Relaxed crystal structures

NaLi4F5 (R-3m), relaxed in r2SCAN:
{"group": "R-3m", "cell": {"a": 2.904, "c": 35.92}, "sites": [["Na", "3a", 0, 0, 0], ["Li", "6c", 0, 0, 0.1984], ["Li", "6c", 0, 0, 0.4049], ["F", "6c", 0, 0, 0.1033], ["F", "6c", 0, 0, 0.2934], ["F", "3b", 0, 0, 0.5]]}

Li3BeF5 (P4/nmm), relaxed in r2SCAN:
{"group": "P4/nmm", "origin": 2, "cell": {"a": 6.181, "c": 4.309}, "sites": [["Be", "2a", 0.75, 0.25, 0], ["Li", "4e", 0, 0, 0.5], ["Li", "2c", 0.25, 0.25, 0.0931], ["F", "8i", 0.25, 0.553, 0.2189], ["F", "2c", 0.25, 0.25, 0.6706]]}

Li3BeF5 (Pmn21), relaxed in r2SCAN:
{"group": "Pmn2_1", "cell": {"a": 6.214, "b": 4.278, "c": 6.271}, "sites": [["Li", "2a", 0, 0.1027, 0], ["Li", "4b", 0.2253, 0.5341, 0.2217], ["Be", "2a", 0, -0.0026, 0.4995], ["F", "2a", 0, 0.2191, 0.3061], ["F", "2a", 0, 0.215, 0.6972], ["F", "2a", 0, 0.6821, 0.0397], ["F", "4b", 0.1976, 0.7774, 0.4972]]}

Li2ZnF4 (Imma), relaxed in r2SCAN:
{"group": "Imma", "cell": {"a": 5.812, "b": 6.009, "c": 8.247}, "sites": [["Zn", "4a", 0, 0, 0], ["Li", "4d", 0.25, 0.25, 0.75], ["Li", "4e", 0, 0.25, 0.3652], ["F", "8h", 0, -0.0162, 0.24], ["F", "8i", 0.2388, 0.25, -0.0038]]}

Li7Zn2F11 (P1), relaxed in r2SCAN:
{"group": "P1", "cell": {"a": 4.968, "b": 5.057, "c": 7.642, "alpha": 83.45, "beta": 89.64, "gamma": 98.43}, "sites": [["Zn", "1a", 0, 0, 0], ["Zn", "1a", 0.7238, 0.3606, 0.5498], ["Li", "1a", 0.9077, 0.4729, 0.178], ["Li", "1a", 0.361, 0.2014, 0.2731], ["Li", "1a", 0.8157, 0.9183, 0.365], ["Li", "1a", 0.2717, 0.6588, 0.449], ["Li", "1a", 0.6196, 0.8281, 0.7376], ["Li", "1a", 0.1193, 0.5851, 0.8138], ["Li", "1a", 0.5305, 0.2826, 0.918], ["F", "1a", 0.2163, 0.3539, 0.0407], ["F", "1a", 0.6936, 0.1293, 0.1368], ["F", "1a", 0.1114, 0.8353, 0.2377], ["F", "1a", 0.5859, 0.5462, 0.3305], ["F", "1a", 0.041, 0.298, 0.396], ["F", "1a", 0.5215, 0.0075, 0.4921], ["F", "1a", 0.9488, 0.7104, 0.5904], ["F", "1a", 0.423, 0.4909, 0.6884], ["F", "1a", 0.8315, 0.1827, 0.7818], ["F", "1a", 0.318, 0.925, 0.8653], ["F", "1a", 0.8003, 0.6469, 0.9467]]}

Li3BeF5 (P21), relaxed in r2SCAN:
{"group": "P2_1", "cell": {"a": 5.689, "b": 4.73, "c": 7.45, "beta": 112.06}, "sites": [["Li", "2a", 0.3129, 0.25, 0.464], ["Li", "2a", 0.6188, 0.1576, 0.1949], ["Li", "2a", 0.7832, 0.343, 0.8288], ["Be", "2a", 0.1308, 0.0982, 0.7874], ["F", "2a", 0.1125, 0.4203, 0.8117], ["F", "2a", 0.864, -0.0172, 0.761], ["F", "2a", 0.2158, 0.0016, 0.627], ["F", "2a", 0.3294, -0.0373, 0.9772], ["F", "2a", 0.5198, 0.5038, 0.6392]]}

Li7Mg2F11 (P1), relaxed in r2SCAN:
{"group": "P1", "cell": {"a": 4.938, "b": 5.035, "c": 7.55, "alpha": 83.16, "beta": 89.7, "gamma": 97.94}, "sites": [["Mg", "1a", 0, 0, 0], ["Mg", "1a", 0.7284, 0.3565, 0.5542], ["Li", "1a", 0.9069, 0.4695, 0.1803], ["Li", "1a", 0.3612, 0.1998, 0.2766], ["Li", "1a", 0.8176, 0.9133, 0.3681], ["Li", "1a", 0.2747, 0.6596, 0.4489], ["Li", "1a", 0.6161, 0.8241, 0.7418], ["Li", "1a", 0.1234, 0.5831, 0.8161], ["Li", "1a", 0.5312, 0.2799, 0.9208], ["F", "1a", 0.2132, 0.3442, 0.0417], ["F", "1a", 0.6986, 0.1238, 0.1363], ["F", "1a", 0.1122, 0.8347, 0.2343], ["F", "1a", 0.5889, 0.5391, 0.3373], ["F", "1a", 0.0373, 0.2925, 0.4022], ["F", "1a", 0.5267, 0.0112, 0.4969], ["F", "1a", 0.9497, 0.6986, 0.5913], ["F", "1a", 0.432, 0.4844, 0.6897], ["F", "1a", 0.8358, 0.1781, 0.7838], ["F", "1a", 0.3145, 0.9223, 0.8685], ["F", "1a", 0.8042, 0.6523, 0.9505]]}

Li2BeF4 (Fd-3m), relaxed in PBEsol:
{"group": "Fd-3m", "origin": 2, "cell": {"a": 7.754}, "sites": [["Be", "8a", 0.125, 0.125, 0.125], ["Li", "16d", 0.5, 0.5, 0.5], ["F", "32e", 0.243, 0.243, 0.243]]}

Li3BeF5 (P-421m), relaxed in r2SCAN:
{"group": "P-42_1m", "cell": {"a": 6.202, "c": 4.294}, "sites": [["Be", "2a", 0, 0, 0], ["Li", "2c", 0, 0.5, 0.1007], ["Li", "4e", 0.2126, 0.7126, 0.5369], ["F", "2c", 0, 0.5, 0.6774], ["F", "8f", 0.0055, 0.1969, 0.2198]]}
